Relaxed structures: Im-3m W(110) on P4/mmm K2PdCl4(100)

8 cells of W(110) on 2 of K2PdCl4(100), with [3-31] along [010]; the film is strained by +2.8% and −3.2% in the plane and +0.2% along its normal. The learned potential PET-MAD placed the film on the substrate, for up to three pairs of terminations. DFT then relaxed up to 6 Å on each side of the interface, with the rest of the substrate held and the rest of the film rigid, and the same atoms of each slab alone.

The interface (Cl24K12Pd6W48), relaxed in r2SCAN+rVV10:
90
Lattice="0 7.0043 0 -8.0222 0 0 0 0 46.08" pbc="T T F"
K -2.008 0 6.822
Cl -4.009 1.66 8.312
Cl -0.001 1.656 8.31
Cl -0.008 5.348 8.309
Cl -4.018 5.352 8.307
Pd -8.006 0.001 9.936
Pd -4.025 0.002 9.936
K -6.017 3.504 9.926
K -2.009 3.506 10.007
Cl -8.007 1.637 11.582
Cl -4.025 1.638 11.583
Cl -8.008 5.367 11.583
Cl -4.026 5.368 11.582
K -6.017 0 13.434
K -2.006 0 13.434
Cl -4.011 1.637 15.299
Cl 0 1.637 15.299
Cl -4.011 5.367 15.299
Cl 0 5.367 15.299
Pd -4.011 0 16.936
Pd 0 0 16.936
K -6.017 3.502 16.936
K -2.006 3.502 16.936
Cl -4.011 1.637 18.573
Cl 0 1.637 18.573
Cl -4.011 5.367 18.573
Cl 0 5.367 18.573
K -6.017 0 20.438
K -2.006 0 20.438
Cl -3.954 1.774 22.194
Cl -0.022 5.247 22.2
Cl -8.013 1.572 22.439
Cl -4.012 5.448 22.439
K -6.001 3.497 23.589
K -1.989 3.515 23.602
Pd -3.362 0.237 23.974
Pd -0.559 6.793 23.996
K -5.964 6.991 25.064
Cl -3.856 2.099 25.688
Cl -0.069 4.915 25.669
Cl -0.565 1.468 25.821
Cl -3.327 5.561 25.769
W -4.019 1.695 28.147
W -8 5.224 28.14
W -0.986 0.796 28.179
W -7.007 2.574 28.238
W -2.003 3.465 28.248
W -3.015 6.117 28.159
W -5.023 4.339 28.251
W -6.007 6.961 28.332
W -7.523 0.377 30.41
W -2.503 1.255 30.392
W -5.514 2.158 30.408
W -0.499 3.03 30.37
W -3.5 3.891 30.371
W -6.508 4.757 30.407
W -1.497 5.66 30.394
W -4.499 6.541 30.412
W -0.997 0.841 32.635
W -4.003 1.712 32.636
W -7.017 2.579 32.638
W -2 3.458 32.629
W -5.005 4.339 32.638
W -8.019 5.207 32.637
W -3.002 6.077 32.635
W -6.011 6.961 32.645
W -7.515 0.395 34.876
W -2.501 1.27 34.876
W -5.509 2.146 34.876
W -0.495 3.021 34.876
W -3.503 3.897 34.876
W -6.512 4.772 34.876
W -1.498 5.648 34.876
W -4.506 6.523 34.876
W -0.995 0.831 37.107
W -4.003 1.706 37.107
W -7.011 2.582 37.107
W -1.998 3.457 37.107
W -5.006 4.333 37.107
W -8.014 5.208 37.107
W -3 6.084 37.107
W -6.009 6.959 37.107
W -7.508 0.389 39.26
W -2.494 1.264 39.26
W -5.503 2.14 39.26
W -0.489 3.015 39.26
W -3.497 3.891 39.26
W -6.506 4.766 39.26
W -1.492 5.642 39.26
W -4.5 6.517 39.26

The strained slab of Im-3m W(110) alone (W48), relaxed in r2SCAN+rVV10:
48
Lattice="0 7.0043 0 -8.0222 0 0 0 0 25.6" pbc="T T F"
W -0.982 0.84 7.269
W -3.99 1.716 7.269
W -6.998 2.592 7.269
W -1.984 3.467 7.269
W -4.993 4.343 7.269
W -8.001 5.218 7.269
W -2.987 6.094 7.269
W -5.995 6.969 7.269
W -7.501 0.403 9.437
W -2.487 1.279 9.437
W -5.496 2.155 9.437
W -0.482 3.03 9.437
W -3.49 3.905 9.437
W -6.499 4.781 9.437
W -1.485 5.657 9.437
W -4.493 6.532 9.437
W -0.984 0.842 11.684
W -3.992 1.717 11.684
W -7.001 2.593 11.684
W -1.987 3.468 11.684
W -4.995 4.344 11.684
W -8.004 5.219 11.684
W -2.99 6.095 11.684
W -5.998 6.971 11.684
W -7.502 0.404 13.922
W -2.489 1.28 13.922
W -5.497 2.156 13.922
W -0.483 3.031 13.922
W -3.491 3.907 13.922
W -6.5 4.782 13.922
W -1.486 5.658 13.922
W -4.494 6.533 13.922
W -0.983 0.84 16.153
W -3.991 1.716 16.153
W -6.999 2.592 16.153
W -1.985 3.467 16.153
W -4.994 4.343 16.153
W -8.002 5.218 16.153
W -2.988 6.094 16.153
W -5.996 6.969 16.153
W -7.496 0.398 18.306
W -2.482 1.274 18.306
W -5.491 2.149 18.306
W -0.477 3.025 18.306
W -3.485 3.901 18.306
W -6.493 4.776 18.306
W -1.48 5.652 18.306
W -4.488 6.527 18.306
